Relaxed structures from a DFT study of Ru(acac)2 adsorbed on Ru(0001) precovered with 15.7 Si per nm²

They can include metastable forms and reference structures, such as a clean host or a free molecule. Learned potentials proposed many of the starting structures, and made any amorphous part.

A slab (C10H14O4Ru101Si25), relaxed in rev-vdW-DF2 with the first 50 atoms held:
154
Lattice="13.5531 0 0 -6.7765 11.7373 0 0 0 27.5" pbc="T T F"
Ru 0 1.565 6
Ru 2.711 1.565 6
Ru 5.421 1.565 6
Ru 8.132 1.565 6
Ru 10.842 1.565 6
Ru -1.355 3.912 6
Ru 1.355 3.912 6
Ru 4.066 3.912 6
Ru 6.777 3.912 6
Ru 9.487 3.912 6
Ru -2.711 6.26 6
Ru 0 6.26 6
Ru 2.711 6.26 6
Ru 5.421 6.26 6
Ru 8.132 6.26 6
Ru -4.066 8.607 6
Ru -1.355 8.607 6
Ru 1.355 8.607 6
Ru 4.066 8.607 6
Ru 6.776 8.607 6
Ru -5.421 10.955 6
Ru -2.711 10.955 6
Ru 0 10.955 6
Ru 2.711 10.955 6
Ru 5.421 10.955 6
Ru 1.355 0.782 8.138
Ru 4.066 0.782 8.138
Ru 6.777 0.782 8.138
Ru 9.487 0.782 8.138
Ru 12.198 0.782 8.138
Ru 0 3.13 8.138
Ru 2.711 3.13 8.138
Ru 5.421 3.13 8.138
Ru 8.132 3.13 8.138
Ru 10.843 3.13 8.138
Ru -1.355 5.477 8.138
Ru 1.355 5.477 8.138
Ru 4.066 5.477 8.138
Ru 6.777 5.477 8.138
Ru 9.487 5.477 8.138
Ru -2.711 7.825 8.138
Ru 0 7.825 8.138
Ru 2.711 7.825 8.138
Ru 5.421 7.825 8.138
Ru 8.132 7.825 8.138
Ru -4.066 10.172 8.138
Ru -1.355 10.172 8.138
Ru 1.355 10.172 8.138
Ru 4.066 10.172 8.138
Ru 6.777 10.172 8.138
Ru 0.011 1.557 10.244
Ru 2.709 1.553 10.245
Ru 5.408 1.568 10.245
Ru 8.128 1.58 10.232
Ru 10.844 1.571 10.219
Ru 4.074 3.906 10.239
Ru 9.492 3.909 10.24
Ru -2.703 6.257 10.245
Ru -4.065 8.602 10.207
Ru 6.766 8.601 10.243
Ru 2.717 10.946 10.205
Ru 5.426 10.949 10.227
Ru -5.43 10.961 10.238
Ru -2.712 10.953 10.247
Ru -0.007 10.968 10.23
Ru -1.355 3.922 10.264
Ru 1.346 3.926 10.252
Ru 6.776 3.921 10.289
Ru 8.103 6.238 10.261
Ru -0.001 6.265 10.285
Ru 2.714 6.26 10.25
Ru 5.445 6.26 10.289
Ru -1.334 8.598 10.263
Ru 1.335 8.594 10.251
Ru 4.086 8.598 10.253
Ru 9.51 0.743 12.306
Ru 6.79 0.783 12.337
Ru -2.734 7.842 12.341
Ru 8.155 7.842 12.321
Ru -4.088 10.138 12.312
Ru 1.396 10.201 12.34
Ru 4.061 10.19 12.328
Ru 12.205 0.782 12.379
Ru 0.006 3.11 12.416
Ru 2.708 3.119 12.353
Ru 10.858 3.1 12.401
Ru 4.078 5.456 12.4
Ru 9.489 5.471 12.387
Ru 2.728 7.822 12.39
Ru -1.326 10.192 12.434
Ru 6.771 10.179 12.418
Ru 4.056 0.744 12.466
Ru 1.359 0.768 12.471
Ru 5.431 3.096 12.496
Ru 8.145 3.115 12.475
Ru -1.385 5.467 12.507
Ru 1.381 5.47 12.488
Ru 0.019 7.832 12.519
Ru 6.79 5.457 12.565
Ru 5.433 7.871 12.55
Si 8.399 1.452 14.266
Si 8.322 6.497 14.323
Si -1.612 8.709 14.308
Si 1.636 8.879 14.319
Si -2.937 10.761 14.337
Si 0.145 11.042 14.252
Si 10.818 1.427 14.36
Si 2.601 1.662 14.406
Si -1.368 3.76 14.45
Si 1.344 3.881 14.423
Si 3.977 3.879 14.357
Si 9.595 3.926 14.362
Si -0.031 6.029 14.39
Si 2.771 6.266 14.397
Si -2.824 6.406 14.373
Si 5.221 6.37 14.374
Si 7.015 8.657 14.364
Si 4.065 8.823 14.415
Si -5.447 10.878 14.408
Si 5.299 11.006 14.372
Si 0.001 1.486 14.468
Si 5.066 1.479 14.471
Si 6.806 3.303 14.518
Si 0.053 7.95 15.731
Si 6.832 5.33 15.785
Ru 6.838 1.059 15.902
O 8.631 0.591 16.986
O -0.635 11.017 17.184
O -0.12 8.161 17.4
O 6.328 2.338 17.483
H -3.738 11.43 17.482
H 4.278 0.993 17.571
H 11.176 1.328 17.646
H -1.967 6.226 17.666
C -1.723 10.722 17.726
C 3.979 0.014 17.96
C 9.078 1.232 17.994
C -1.319 8.222 18.031
C -2.029 9.375 18.188
H 3.853 11.531 18.337
C 10.49 0.882 18.387
C 7.076 2.668 18.475
C -1.8 6.899 18.527
C 8.376 2.212 18.726
H -2.98 9.272 18.715
H 6.237 4.595 18.872
H 3.779 0.094 19.042
H -2.734 6.984 19.095
H -1.025 6.43 19.153
H 10.754 1.253 19.385
C 6.438 3.659 19.417
H 8.886 2.638 19.589
H 5.466 3.267 19.753
H 7.067 3.872 20.288

A slab (C10H14O4Ru101Si25), relaxed in rev-vdW-DF2 with the first 50 atoms held:
154
Lattice="13.5531 0 0 -6.7765 11.7373 0 0 0 27.5" pbc="T T F"
Ru 0 1.565 6
Ru 2.711 1.565 6
Ru 5.421 1.565 6
Ru 8.132 1.565 6
Ru 10.842 1.565 6
Ru -1.355 3.912 6
Ru 1.355 3.912 6
Ru 4.066 3.912 6
Ru 6.777 3.912 6
Ru 9.487 3.912 6
Ru -2.711 6.26 6
Ru 0 6.26 6
Ru 2.711 6.26 6
Ru 5.421 6.26 6
Ru 8.132 6.26 6
Ru -4.066 8.607 6
Ru -1.355 8.607 6
Ru 1.355 8.607 6
Ru 4.066 8.607 6
Ru 6.776 8.607 6
Ru -5.421 10.955 6
Ru -2.711 10.955 6
Ru 0 10.955 6
Ru 2.711 10.955 6
Ru 5.421 10.955 6
Ru 1.355 0.782 8.138
Ru 4.066 0.782 8.138
Ru 6.777 0.782 8.138
Ru 9.487 0.782 8.138
Ru 12.198 0.782 8.138
Ru 0 3.13 8.138
Ru 2.711 3.13 8.138
Ru 5.421 3.13 8.138
Ru 8.132 3.13 8.138
Ru 10.843 3.13 8.138
Ru -1.355 5.477 8.138
Ru 1.355 5.477 8.138
Ru 4.066 5.477 8.138
Ru 6.777 5.477 8.138
Ru 9.487 5.477 8.138
Ru -2.711 7.825 8.138
Ru 0 7.825 8.138
Ru 2.711 7.825 8.138
Ru 5.421 7.825 8.138
Ru 8.132 7.825 8.138
Ru -4.066 10.172 8.138
Ru -1.355 10.172 8.138
Ru 1.355 10.172 8.138
Ru 4.066 10.172 8.138
Ru 6.777 10.172 8.138
Ru 0.018 1.558 10.243
Ru 10.845 1.568 10.227
Ru -1.354 3.914 10.246
Ru -2.712 6.266 10.24
Ru 2.708 6.259 10.242
Ru 8.109 6.251 10.241
Ru -4.064 8.604 10.21
Ru -1.348 8.593 10.246
Ru 1.336 8.6 10.235
Ru 4.081 8.6 10.233
Ru 6.774 8.604 10.247
Ru 5.424 10.947 10.225
Ru -5.422 10.966 10.238
Ru -2.714 10.97 10.241
Ru -0.019 10.971 10.228
Ru 2.715 10.961 10.198
Ru 2.725 1.548 10.258
Ru 5.433 1.554 10.281
Ru 8.129 1.574 10.261
Ru 1.354 3.915 10.251
Ru 4.066 3.918 10.253
Ru 6.791 3.913 10.274
Ru 9.471 3.901 10.261
Ru -0.003 6.263 10.273
Ru 5.428 6.261 10.269
Ru 9.537 0.747 12.337
Ru 2.728 7.839 12.33
Ru 8.159 7.846 12.35
Ru -4.078 10.152 12.328
Ru 1.383 10.212 12.285
Ru 4.04 10.175 12.343
Ru 12.22 0.776 12.381
Ru 0.01 3.108 12.407
Ru 2.714 3.125 12.38
Ru 5.405 3.135 12.409
Ru 10.871 3.111 12.388
Ru -1.406 5.461 12.42
Ru 9.473 5.479 12.386
Ru -2.733 7.851 12.363
Ru -1.363 10.156 12.356
Ru 6.773 10.184 12.402
Ru 1.374 0.773 12.466
Ru 1.351 5.47 12.479
Ru 4.057 5.488 12.477
Ru 6.788 5.48 12.473
Ru -0.014 7.829 12.531
Ru 5.437 7.866 12.513
Ru 4.091 0.753 12.554
Ru 6.821 0.765 12.565
Ru 8.159 3.121 12.604
Si 1.444 8.866 14.178
Si 8.413 1.411 14.307
Si 10.909 1.446 14.336
Si -0.13 6.003 14.325
Si 5.349 6.355 14.35
Si 8.219 6.438 14.336
Si -0.033 10.852 14.303
Si 5.313 10.937 14.347
Si -1.35 3.74 14.435
Si 1.352 3.843 14.421
Si 6.674 3.828 14.369
Si 3.937 3.9 14.409
Si 9.663 3.949 14.374
Si 2.673 6.316 14.355
Si -2.864 6.412 14.358
Si -1.509 8.646 14.399
Si 6.983 8.691 14.372
Si 4.032 8.764 14.375
Si -2.865 10.731 14.377
Si -5.403 10.885 14.401
Si 0.064 1.482 14.482
Si 2.753 1.589 14.451
Si 5.435 1.561 14.481
O 8.246 0.895 15.929
Si 0.052 7.621 15.998
Ru 2.464 7.982 15.999
Si 6.77 5.531 16.102
H 9.043 3.321 16.895
O 2.248 9.956 16.909
C 8.812 1.205 17.111
H -2.291 5.253 17.181
H 5.025 9.963 17.444
C 8.574 2.596 17.588
H 7.493 2.808 17.576
O -0.451 7.125 17.57
C 3.027 10.65 17.61
H 3.403 3.971 17.672
C 9.546 0.313 17.848
O 2.524 6.748 17.754
C -0.395 5.835 17.949
C -1.737 5.212 18.137
C 2.137 5.607 18.126
C 0.773 5.146 18.165
C 4.243 10.02 18.225
H 0.65 4.108 18.476
H -1.669 4.169 18.47
C 3.198 4.624 18.542
H 4.021 8.991 18.541
H 8.968 2.754 18.599
H 10.015 0.731 18.74
H 4.127 5.151 18.792
H -2.319 5.801 18.865
H 4.643 10.604 19.063
H 2.876 3.981 19.372

A slab (C10H14O4Ru101Si25), relaxed in rev-vdW-DF2 with the first 50 atoms held:
154
Lattice="13.5531 0 0 -6.7765 11.7373 0 0 0 27.5" pbc="T T F"
Ru 0 1.565 6
Ru 2.711 1.565 6
Ru 5.421 1.565 6
Ru 8.132 1.565 6
Ru 10.842 1.565 6
Ru -1.355 3.912 6
Ru 1.355 3.912 6
Ru 4.066 3.912 6
Ru 6.777 3.912 6
Ru 9.487 3.912 6
Ru -2.711 6.26 6
Ru 0 6.26 6
Ru 2.711 6.26 6
Ru 5.421 6.26 6
Ru 8.132 6.26 6
Ru -4.066 8.607 6
Ru -1.355 8.607 6
Ru 1.355 8.607 6
Ru 4.066 8.607 6
Ru 6.776 8.607 6
Ru -5.421 10.955 6
Ru -2.711 10.955 6
Ru 0 10.955 6
Ru 2.711 10.955 6
Ru 5.421 10.955 6
Ru 1.355 0.782 8.138
Ru 4.066 0.782 8.138
Ru 6.777 0.782 8.138
Ru 9.487 0.782 8.138
Ru 12.198 0.782 8.138
Ru 0 3.13 8.138
Ru 2.711 3.13 8.138
Ru 5.421 3.13 8.138
Ru 8.132 3.13 8.138
Ru 10.843 3.13 8.138
Ru -1.355 5.477 8.138
Ru 1.355 5.477 8.138
Ru 4.066 5.477 8.138
Ru 6.777 5.477 8.138
Ru 9.487 5.477 8.138
Ru -2.711 7.825 8.138
Ru 0 7.825 8.138
Ru 2.711 7.825 8.138
Ru 5.421 7.825 8.138
Ru 8.132 7.825 8.138
Ru -4.066 10.172 8.138
Ru -1.355 10.172 8.138
Ru 1.355 10.172 8.138
Ru 4.066 10.172 8.138
Ru 6.777 10.172 8.138
Ru -0.02 1.541 10.209
Ru 2.703 1.571 10.24
Ru 5.42 1.573 10.236
Ru 8.129 1.587 10.23
Ru -1.407 3.932 10.235
Ru 1.369 3.934 10.222
Ru -2.698 6.257 10.231
Ru 8.131 6.265 10.244
Ru -4.078 8.618 10.22
Ru 4.064 8.612 10.245
Ru 6.789 8.62 10.241
Ru -2.702 10.939 10.239
Ru 0.004 10.947 10.227
Ru 2.721 10.944 10.22
Ru -5.433 10.95 10.242
Ru 10.856 1.581 10.265
Ru 4.079 3.904 10.256
Ru 6.781 3.908 10.268
Ru 9.489 3.878 10.257
Ru 0.006 6.272 10.301
Ru 2.706 6.253 10.276
Ru 5.41 6.266 10.262
Ru -1.323 8.598 10.261
Ru 1.341 8.583 10.278
Ru 5.443 10.946 10.258
Ru -0.041 3.12 12.228
Ru 1.343 0.806 12.335
Ru 4.072 0.76 12.349
Ru 9.48 0.765 12.294
Ru 9.497 5.463 12.34
Ru -2.734 7.846 12.31
Ru 5.425 7.876 12.328
Ru -4.04 10.157 12.348
Ru 1.386 10.194 12.336
Ru 6.776 0.768 12.38
Ru 2.695 3.105 12.436
Ru 6.813 5.51 12.449
Ru 8.153 7.843 12.377
Ru -1.324 10.189 12.435
Ru 4.061 10.185 12.389
Ru 12.224 0.783 12.466
Ru 5.431 3.091 12.467
Ru 8.124 3.102 12.542
Ru 1.337 5.439 12.504
Ru 4.048 5.42 12.511
Ru -1.419 5.467 12.465
Ru 2.726 7.83 12.504
Ru -0.01 7.843 12.596
Ru 6.829 10.142 12.68
Ru 10.887 3.095 12.779
Si 5.392 6.38 14.15
Si 1.122 3.66 14.239
Si 2.701 1.571 14.298
Si 2.74 6.217 14.318
Si 8.249 6.34 14.32
Si -2.944 6.537 14.328
Si -1.676 8.687 14.346
Si -5.183 11.135 14.259
Si 10.563 1.084 14.429
Si 5.261 1.36 14.444
Si 8.161 1.402 14.357
Si -0.834 2.266 14.393
Si 4.083 3.693 14.375
Si 6.754 4.031 14.361
Si -0.035 6.029 14.351
Si 4.047 8.732 14.394
Si 1.584 8.919 14.378
Si -2.703 10.852 14.391
Si 5.375 10.941 14.386
Si 0.161 11.014 14.367
Si 9.333 3.978 14.459
Si 7.089 8.562 14.57
Si -1.852 4.438 14.849
Si -0.011 7.892 15.855
O 7.95 9.259 15.894
Ru 5.408 7.642 16.009
C -5.776 10.669 16.035
C 6.288 11.126 16.141
H 1.709 5.08 16.248
C 2.723 5.507 16.176
H 13.091 0.485 16.276
C 3.686 4.248 16.305
Si 6.189 5.401 16.378
H 2.013 2.902 16.785
O 4.876 4.546 17.003
C 3.017 3.161 17.147
H -3.898 10.896 17.083
H 3.645 2.259 17.152
C -4.962 11.138 17.229
C 2.885 6.429 17.343
C 5.559 10.526 17.278
H 1.72 0.487 17.368
O 5.361 9.301 17.381
O 3.83 7.222 17.454
H 11.109 0.419 17.866
H -5.307 10.624 18.142
H 2.944 3.531 18.183
H 0.915 6.023 18.168
C 5.026 11.439 18.34
C 1.925 6.306 18.494
H 12.617 0.299 18.779
H 1.899 7.242 19.065
H 4.504 10.871 19.119
H 2.301 5.509 19.161

A slab (C10H14O4Ru101Si25), relaxed in rev-vdW-DF2 with the first 50 atoms held:
154
Lattice="13.5531 0 0 -6.7765 11.7373 0 0 0 27.5" pbc="T T F"
Ru 0 1.565 6
Ru 2.711 1.565 6
Ru 5.421 1.565 6
Ru 8.132 1.565 6
Ru 10.842 1.565 6
Ru -1.355 3.912 6
Ru 1.355 3.912 6
Ru 4.066 3.912 6
Ru 6.777 3.912 6
Ru 9.487 3.912 6
Ru -2.711 6.26 6
Ru 0 6.26 6
Ru 2.711 6.26 6
Ru 5.421 6.26 6
Ru 8.132 6.26 6
Ru -4.066 8.607 6
Ru -1.355 8.607 6
Ru 1.355 8.607 6
Ru 4.066 8.607 6
Ru 6.776 8.607 6
Ru -5.421 10.955 6
Ru -2.711 10.955 6
Ru 0 10.955 6
Ru 2.711 10.955 6
Ru 5.421 10.955 6
Ru 1.355 0.782 8.138
Ru 4.066 0.782 8.138
Ru 6.777 0.782 8.138
Ru 9.487 0.782 8.138
Ru 12.198 0.782 8.138
Ru 0 3.13 8.138
Ru 2.711 3.13 8.138
Ru 5.421 3.13 8.138
Ru 8.132 3.13 8.138
Ru 10.843 3.13 8.138
Ru -1.355 5.477 8.138
Ru 1.355 5.477 8.138
Ru 4.066 5.477 8.138
Ru 6.777 5.477 8.138
Ru 9.487 5.477 8.138
Ru -2.711 7.825 8.138
Ru 0 7.825 8.138
Ru 2.711 7.825 8.138
Ru 5.421 7.825 8.138
Ru 8.132 7.825 8.138
Ru -4.066 10.172 8.138
Ru -1.355 10.172 8.138
Ru 1.355 10.172 8.138
Ru 4.066 10.172 8.138
Ru 6.777 10.172 8.138
Ru 0.003 1.564 10.232
Ru 8.131 1.573 10.236
Ru 10.846 1.569 10.22
Ru 1.351 3.917 10.243
Ru 4.066 3.909 10.238
Ru 9.495 3.912 10.235
Ru 2.718 6.259 10.248
Ru -4.061 8.611 10.207
Ru 1.335 8.613 10.241
Ru 4.081 8.601 10.238
Ru 6.768 8.605 10.239
Ru 2.706 10.945 10.209
Ru 5.424 10.946 10.226
Ru -5.433 10.957 10.237
Ru 2.728 1.554 10.253
Ru 5.416 1.555 10.251
Ru -1.356 3.926 10.256
Ru 6.781 3.928 10.276
Ru 8.105 6.239 10.261
Ru -2.705 6.266 10.254
Ru 0.001 6.261 10.267
Ru 5.441 6.258 10.283
Ru -1.335 8.613 10.265
Ru -2.704 10.947 10.259
Ru -0.026 10.962 10.266
Ru 9.522 0.742 12.313
Ru -2.735 7.834 12.345
Ru 8.154 7.838 12.323
Ru -4.116 10.132 12.325
Ru 4.046 10.179 12.321
Ru 1.349 0.793 12.386
Ru 6.794 0.787 12.362
Ru 12.209 0.784 12.379
Ru 0.004 3.118 12.411
Ru 2.707 3.111 12.374
Ru 5.434 3.128 12.442
Ru 10.866 3.109 12.388
Ru 4.07 5.464 12.412
Ru 9.488 5.475 12.39
Ru 0.047 7.806 12.43
Ru 2.712 7.829 12.384
Ru 1.376 10.207 12.394
Ru 4.06 0.751 12.527
Ru 8.159 3.114 12.455
Ru -1.376 5.483 12.508
Ru 1.375 5.463 12.45
Ru 5.422 7.855 12.488
Ru 6.763 10.182 12.453
Ru 6.785 5.467 12.564
Ru -1.376 10.153 12.654
Si 8.524 1.509 14.289
Si 9.612 3.948 14.349
Si 8.323 6.502 14.333
Si -1.341 8.443 14.296
Si 6.943 8.634 14.33
Si -3.029 10.752 14.299
Si 0.095 11.09 14.322
Si 10.93 1.462 14.381
Si 0.016 1.554 14.444
Si 2.664 1.564 14.417
Si 5.231 1.631 14.389
Si -1.381 3.842 14.444
Si 1.355 3.841 14.435
Si 3.951 3.894 14.359
Si 0.035 6.045 14.395
Si 2.73 6.282 14.392
Si -2.836 6.416 14.389
Si 5.191 6.426 14.376
Si 1.505 8.808 14.354
Si 3.98 8.775 14.387
Si -5.538 11.005 14.377
Si 5.242 10.958 14.358
Si 6.848 3.416 14.463
Si 6.793 5.381 15.797
Ru 6.96 1.184 15.89
O -2.721 10.323 15.914
Si 0.121 7.776 16.097
H -4.994 8.937 16.494
C -3.478 10.358 17.046
O 1.447 11.608 16.979
O 5.415 0.511 17.299
O 7.539 2.668 17.296
H -3.579 8.26 17.317
C -4.267 9.124 17.303
H 3.936 10.55 17.282
H 3.158 2.578 17.491
C 4.285 0.781 17.75
C 9.179 0.218 17.756
H 9.411 4.606 17.78
C -3.451 11.434 17.88
C 8.617 2.643 17.995
C 9.428 1.522 18.219
C 3.917 2.171 18.182
H 4.801 2.821 18.172
C 3.322 10.831 18.155
H -4.801 9.179 18.259
H 2.728 9.947 18.429
C 9.014 3.97 18.59
H -4.175 11.465 18.697
H 10.311 1.667 18.84
H 8.13 4.478 19.001
H 3.988 11.108 18.982
H 3.463 2.156 19.184
H 9.782 3.865 19.365
